Relaxed structures from a DFT study of Cl at the Σ9 (111)/(-1-15)[1-10] asymmetric tilt grain boundary in fcc Cu

They can include metastable forms and reference structures, such as a clean host or a free molecule. Learned potentials proposed many of the starting structures, and made any amorphous part.

A slab (ClCu215), relaxed in r2SCAN with the first 36 atoms held:
216
Lattice="7.5851 0 0 0 13.1378 0 0 0 36.36" pbc="T T F"
Cu 0.634 2.524 16.839
Cu 3.162 2.524 16.839
Cu 5.69 2.524 16.839
Cu 1.898 9.424 17.022
Cu 4.426 9.424 17.022
Cu 6.955 9.424 17.022
Cu 0.634 4.901 17.358
Cu 3.162 4.901 17.358
Cu 5.69 4.901 17.358
Cu 0.634 11.555 17.568
Cu 3.162 11.555 17.568
Cu 5.69 11.555 17.568
Cu 1.898 0.599 17.704
Cu 4.426 0.599 17.704
Cu 6.955 0.599 17.704
Cu 0.634 7.413 17.713
Cu 3.162 7.413 17.713
Cu 5.69 7.413 17.713
Cu 1.898 3.541 19.184
Cu 4.426 3.541 19.184
Cu 6.955 3.541 19.184
Cu 0.634 10.026 19.457
Cu 3.162 10.026 19.457
Cu 5.69 10.026 19.457
Cu 0.634 1.389 19.61
Cu 3.162 1.389 19.61
Cu 5.69 1.389 19.61
Cu 0.634 5.734 19.612
Cu 3.162 5.734 19.612
Cu 5.69 5.734 19.612
Cu 1.898 12.249 19.642
Cu 4.426 12.249 19.642
Cu 6.955 12.249 19.642
Cu 1.898 7.91 19.709
Cu 4.426 7.91 19.709
Cu 6.955 7.91 19.709
Cu 0.651 5.728 6.536
Cu 3.179 5.728 6.536
Cu 5.708 5.728 6.536
Cu 1.917 11.899 6.5
Cu 4.446 11.899 6.5
Cu 6.974 11.899 6.5
Cu 1.913 7.932 6.806
Cu 4.442 7.932 6.805
Cu 6.97 7.932 6.805
Cu 1.919 1.253 7.047
Cu 4.447 1.252 7.047
Cu 6.975 1.252 7.047
Cu 1.914 3.771 7.613
Cu 4.442 3.771 7.613
Cu 6.971 3.771 7.612
Cu 0.653 10.051 7.574
Cu 3.182 10.051 7.573
Cu 5.71 10.051 7.573
Cu 0.652 12.704 8.397
Cu 3.18 12.704 8.397
Cu 5.709 12.705 8.397
Cu 1.915 6.164 8.546
Cu 4.444 6.164 8.546
Cu 6.972 6.164 8.546
Cu 0.651 2.051 9.014
Cu 3.179 2.051 9.014
Cu 5.708 2.051 9.014
Cu 1.918 8.556 9.154
Cu 4.447 8.556 9.153
Cu 6.975 8.556 9.153
Cu 1.914 10.964 9.688
Cu 4.442 10.964 9.688
Cu 6.971 10.964 9.688
Cu 0.648 4.418 9.776
Cu 3.177 4.418 9.776
Cu 5.705 4.418 9.777
Cu 1.913 0.306 10.43
Cu 4.441 0.307 10.43
Cu 6.97 0.307 10.43
Cu 0.65 6.887 10.574
Cu 3.178 6.887 10.574
Cu 5.706 6.886 10.574
Cu 1.91 2.713 11.117
Cu 4.438 2.714 11.117
Cu 6.966 2.714 11.117
Cu 0.647 9.298 11.183
Cu 3.176 9.298 11.183
Cu 5.704 9.298 11.183
Cu 1.908 5.148 11.833
Cu 4.436 5.148 11.834
Cu 6.965 5.148 11.834
Cu 0.643 11.706 11.753
Cu 3.171 11.706 11.753
Cu 5.699 11.707 11.753
Cu 0.642 1.032 12.511
Cu 3.171 1.031 12.511
Cu 5.699 1.032 12.51
Cu 1.908 7.621 12.657
Cu 4.437 7.621 12.656
Cu 6.965 7.621 12.656
Cu 0.641 3.452 13.186
Cu 3.169 3.452 13.186
Cu 5.698 3.453 13.186
Cu 1.904 10.011 13.233
Cu 4.433 10.011 13.233
Cu 6.96 10.011 13.233
Cu 1.902 12.432 13.775
Cu 4.43 12.433 13.775
Cu 6.958 12.432 13.775
Cu 0.64 5.856 13.872
Cu 3.167 5.856 13.873
Cu 5.696 5.856 13.872
Cu 1.904 1.811 14.596
Cu 4.433 1.812 14.595
Cu 6.96 1.812 14.595
Cu 0.64 8.385 14.807
Cu 3.169 8.385 14.808
Cu 5.697 8.384 14.808
Cu 1.901 4.141 15.295
Cu 4.429 4.142 15.294
Cu 6.958 4.141 15.295
Cu 0.633 10.785 15.258
Cu 3.161 10.785 15.259
Cu 5.689 10.785 15.259
Cu 0.637 0.059 15.726
Cu 3.166 0.059 15.726
Cu 5.694 0.059 15.727
Cu 1.901 6.535 15.862
Cu 4.429 6.534 15.862
Cu 6.957 6.534 15.862
Cu 0.639 2.894 21.507
Cu 3.167 2.894 21.508
Cu 5.695 2.895 21.505
Cu 1.903 0.659 21.643
Cu 4.431 0.658 21.644
Cu 6.96 0.658 21.644
Cu 1.903 5.023 21.62
Cu 4.43 5.024 21.62
Cu 6.96 5.023 21.619
Cu 1.904 9.422 21.648
Cu 4.432 9.424 21.644
Cu 6.963 9.424 21.643
Cu 0.639 7.206 21.717
Cu 3.168 7.206 21.717
Cu 5.696 7.205 21.718
Cu 0.638 11.576 21.663
Cu 3.168 11.577 21.663
Cu 5.696 11.576 21.659
Cu 1.912 2.146 23.632
Cu 4.44 2.147 23.63
Cu 6.969 2.147 23.629
Cu 0.646 4.314 23.669
Cu 3.173 4.313 23.669
Cu 5.703 4.312 23.666
Cu 1.909 6.491 23.742
Cu 4.438 6.49 23.742
Cu 6.966 6.489 23.742
Cu 0.644 8.691 23.731
Cu 3.176 8.691 23.73
Cu 5.703 8.693 23.723
Cu 1.91 10.877 23.719
Cu 4.442 10.874 23.725
Cu 6.963 10.874 23.726
Cu 0.647 13.072 23.693
Cu 3.175 13.072 23.693
Cu 5.704 13.068 23.693
Cu 0.646 1.41 25.715
Cu 3.176 1.411 25.715
Cu 5.703 1.407 25.71
Cu 1.911 3.597 25.732
Cu 4.439 3.593 25.731
Cu 6.968 3.593 25.73
Cu 0.652 5.772 25.786
Cu 3.172 5.772 25.786
Cu 5.704 5.768 25.784
Cu 1.912 7.962 25.799
Cu 4.442 7.961 25.793
Cu 6.967 7.962 25.793
Cu 5.704 10.141 25.809
Cu 0.649 10.153 25.782
Cu 3.173 10.153 25.783
Cu 1.911 12.349 25.76
Cu 4.438 12.347 25.761
Cu 6.969 12.347 25.76
Cu 1.92 0.686 27.785
Cu 4.448 0.686 27.784
Cu 6.977 0.687 27.784
Cu 0.659 2.87 27.78
Cu 3.179 2.869 27.781
Cu 5.711 2.869 27.778
Cu 4.435 5.055 27.823
Cu 6.988 5.055 27.822
Cu 5.712 7.246 27.838
Cu 0.655 11.624 27.815
Cu 3.183 11.624 27.814
Cu 5.712 11.626 27.81
Cu 1.919 5.078 27.859
Cu 0.672 7.235 27.871
Cu 3.167 7.235 27.871
Cu 1.919 9.417 27.861
Cu 4.42 9.42 27.867
Cu 7.002 9.421 27.868
Cu 1.923 2.139 29.833
Cu 4.454 2.134 29.833
Cu 6.975 2.133 29.831
Cu 0.643 4.29 29.823
Cu 3.199 4.29 29.824
Cu 4.474 6.491 29.845
Cu 6.954 6.491 29.846
Cu 1.922 10.947 29.839
Cu 0.657 13.106 29.838
Cu 3.189 13.106 29.837
Cu 5.715 13.102 29.835
Cu 5.714 4.31 29.853
Cu 0.61 8.722 29.933
Cu 3.234 8.722 29.934
Cu 5.714 8.711 29.869
Cu 4.46 10.929 29.857
Cu 6.969 10.93 29.858
Cl 1.921 8.008 31.627
